Relaxed structures: F-43m ZnS(110) on Pmc21 InGaN2(100) [wurtzite (11-20)]

3 cells of ZnS(110) on 2 of InGaN2(100), with [001] along [001]; the film is strained by +2.7% and +1.5% in the plane and −1.2% along its normal. The learned potential PET-MAD placed the film on the substrate, for up to three pairs of terminations. DFT then relaxed up to 6 Å on each side of the interface, with the rest of the substrate held and the rest of the film rigid, and the same atoms of each slab alone.

The strained slab of F-43m ZnS(110) alone (30 S and 30 Zn atoms), relaxed in r2SCAN+rVV10:
60
Lattice="5.4497 0 0 0 11.697 0 0 0 30.24" pbc="T T F"
S 3.946 1.479 6.595
S 3.946 5.377 6.595
S 3.946 9.276 6.595
Zn 2.927 3.429 7.131
Zn 2.928 7.327 7.132
Zn 2.928 11.227 7.132
Zn 5.271 1.475 8.489
Zn 5.271 5.374 8.489
Zn 5.271 9.273 8.489
S 1.148 3.424 8.57
S 1.148 7.323 8.571
S 1.148 11.222 8.571
S 3.888 1.47 10.421
S 3.888 5.369 10.421
S 3.888 9.268 10.421
Zn 2.553 3.419 10.458
Zn 2.554 7.318 10.458
Zn 2.554 11.217 10.458
Zn 5.267 1.462 12.309
S 1.146 3.412 12.308
Zn 5.267 5.362 12.309
S 1.146 7.311 12.308
Zn 5.267 9.261 12.309
S 1.146 11.21 12.308
S 3.871 1.463 14.184
Zn 2.542 3.412 14.184
S 3.871 5.362 14.184
Zn 2.542 7.311 14.184
S 3.871 9.261 14.184
Zn 2.542 11.21 14.184
Zn 5.267 1.462 16.059
S 1.146 3.412 16.059
Zn 5.267 5.362 16.059
S 1.146 7.311 16.059
Zn 5.267 9.261 16.059
S 1.146 11.21 16.059
S 3.871 1.463 17.934
Zn 2.542 3.412 17.935
S 3.871 5.362 17.934
Zn 2.542 7.311 17.935
S 3.871 9.261 17.934
Zn 2.542 11.21 17.935
Zn 5.273 1.47 19.786
S 1.159 3.419 19.823
Zn 5.273 5.369 19.786
S 1.159 7.318 19.823
Zn 5.273 9.268 19.786
S 1.159 11.217 19.823
S 3.87 1.475 21.676
S 3.87 5.374 21.676
S 3.87 9.273 21.676
Zn 2.543 3.425 21.754
Zn 2.543 7.324 21.754
Zn 2.543 11.223 21.754
Zn 0.198 1.478 23.109
Zn 0.198 5.377 23.109
Zn 0.198 9.276 23.109
S 1.219 3.427 23.645
S 1.219 7.326 23.645
S 1.219 11.225 23.645

The interface (28 Ga, 28 In, 56 N, 30 S and 30 Zn atoms), relaxed in r2SCAN+rVV10:
172
Lattice="5.4497 0 0 0 11.697 0 0 0 53.76" pbc="T T F"
N 4.89 1.085 6.621
N 2.165 4.765 6.622
N 4.89 6.934 6.621
N 2.165 10.613 6.622
In 2.839 0.889 6.73
In 0.112 4.96 6.727
In 2.839 6.738 6.73
In 0.112 10.808 6.727
Ga 0.002 1.978 8.239
N 1.946 2.096 8.231
N 4.671 3.754 8.229
Ga 2.727 3.872 8.239
Ga 0.002 7.827 8.239
N 1.946 7.945 8.231
N 4.671 9.603 8.229
Ga 2.727 9.72 8.239
In 2.729 1.014 9.938
N 4.904 1.08 9.938
In 0.004 4.834 9.938
N 2.178 4.769 9.939
In 2.729 6.862 9.938
N 4.904 6.928 9.938
N 2.178 10.617 9.939
In 0.004 10.683 9.938
Ga 0.007 1.987 11.598
N 1.951 2.085 11.598
N 4.676 3.763 11.598
Ga 2.732 3.862 11.598
Ga 0.007 7.835 11.598
N 1.951 7.934 11.598
N 4.676 9.612 11.598
Ga 2.732 9.71 11.598
In 2.726 1.012 13.269
N 4.896 1.078 13.269
In 0.001 4.837 13.269
N 2.172 4.771 13.269
In 2.726 6.86 13.269
N 4.896 6.926 13.269
N 2.172 10.619 13.269
In 0.001 10.685 13.269
Ga 0.007 1.987 14.94
N 1.951 2.085 14.94
N 4.676 3.763 14.94
Ga 2.732 3.862 14.94
Ga 0.007 7.835 14.94
N 1.951 7.934 14.94
N 4.676 9.612 14.94
Ga 2.732 9.71 14.94
In 2.726 1.012 16.61
N 4.896 1.078 16.61
In 0.001 4.837 16.61
N 2.172 4.771 16.61
In 2.726 6.86 16.61
N 4.896 6.926 16.61
N 2.172 10.619 16.61
In 0.001 10.685 16.61
Ga 0.007 1.987 18.281
N 1.951 2.085 18.281
N 4.676 3.763 18.281
Ga 2.732 3.862 18.281
Ga 0.007 7.835 18.281
N 1.951 7.934 18.281
N 4.676 9.612 18.281
Ga 2.732 9.71 18.281
In 2.726 1.012 19.951
N 4.896 1.078 19.951
In 0.001 4.837 19.951
N 2.172 4.771 19.951
In 2.726 6.86 19.951
N 4.896 6.926 19.951
N 2.172 10.619 19.951
In 0.001 10.685 19.951
Ga 0.007 1.987 21.622
N 1.951 2.085 21.622
N 4.676 3.763 21.622
Ga 2.732 3.862 21.622
Ga 0.007 7.835 21.622
N 1.951 7.934 21.622
N 4.676 9.612 21.622
Ga 2.732 9.71 21.622
In 2.726 1.012 23.292
N 4.896 1.078 23.292
In 0.001 4.837 23.292
N 2.172 4.771 23.292
In 2.726 6.86 23.292
N 4.896 6.926 23.292
N 2.172 10.619 23.292
In 0.001 10.685 23.292
Ga 0.03 2.009 24.947
N 1.965 2.072 24.938
Ga 2.743 3.839 24.944
Ga 0.004 7.859 24.907
N 1.935 7.961 24.928
N 4.698 3.793 25.01
N 4.669 9.634 25.005
Ga 2.717 9.725 24.964
N 4.908 1.091 26.605
N 2.164 4.784 26.555
In 2.709 6.808 26.554
N 4.856 6.935 26.577
N 2.131 10.625 26.647
In 2.752 1.024 26.669
In 5.415 10.75 26.693
In 0.017 4.83 26.761
Ga 0.013 8.082 27.951
N 1.87 7.86 28.145
Ga 0.157 2.039 28.177
N 2 2.177 28.166
Ga 2.763 3.823 28.166
Ga 2.65 9.615 28.229
N 4.64 3.74 28.395
N 4.552 9.679 28.436
Zn 1.936 7.303 30.046
S 1.582 5.051 30.074
Zn 5.003 10.669 30.182
Zn 5.088 3.722 30.314
S 0.337 1.214 30.394
S 1.579 9.601 30.405
Zn 2.309 1.269 31.787
S 3.844 7.193 31.918
S 3.75 3.264 32.103
Zn 2.575 5.235 32.218
S 3.804 11.095 32.156
Zn 2.664 9.143 32.427
S 1.145 1.357 33.892
Zn 5.2 3.226 33.933
S 1.035 5.23 33.936
Zn 5.163 7.166 33.894
S 1.009 9.127 34
Zn 5.243 11.171 33.958
Zn 2.471 1.337 35.808
S 3.8 3.287 35.807
Zn 2.471 5.236 35.808
S 3.8 7.186 35.807
Zn 2.471 9.135 35.808
S 3.8 11.085 35.807
S 1.076 1.337 37.682
Zn 5.196 3.287 37.683
S 1.076 5.236 37.682
Zn 5.196 7.186 37.683
S 1.076 9.135 37.682
Zn 5.196 11.085 37.683
Zn 2.471 1.337 39.558
S 3.8 3.287 39.558
Zn 2.471 5.236 39.558
S 3.8 7.186 39.558
Zn 2.471 9.135 39.558
S 3.8 11.085 39.558
S 1.076 1.337 41.433
Zn 5.196 3.287 41.434
S 1.076 5.236 41.433
Zn 5.196 7.186 41.434
S 1.076 9.135 41.433
Zn 5.196 11.085 41.434
Zn 2.478 1.345 43.285
S 3.814 3.294 43.322
Zn 2.478 5.244 43.285
S 3.814 7.193 43.322
Zn 2.478 9.142 43.285
S 3.814 11.092 43.322
S 1.075 1.35 45.175
S 1.075 5.249 45.175
S 1.075 9.148 45.175
Zn 5.198 3.299 45.253
Zn 5.198 7.198 45.253
Zn 5.198 11.097 45.253
Zn 2.852 1.353 46.608
Zn 2.852 5.252 46.608
Zn 2.852 9.151 46.608
S 3.873 3.302 47.145
S 3.873 7.201 47.145
S 3.873 11.1 47.145
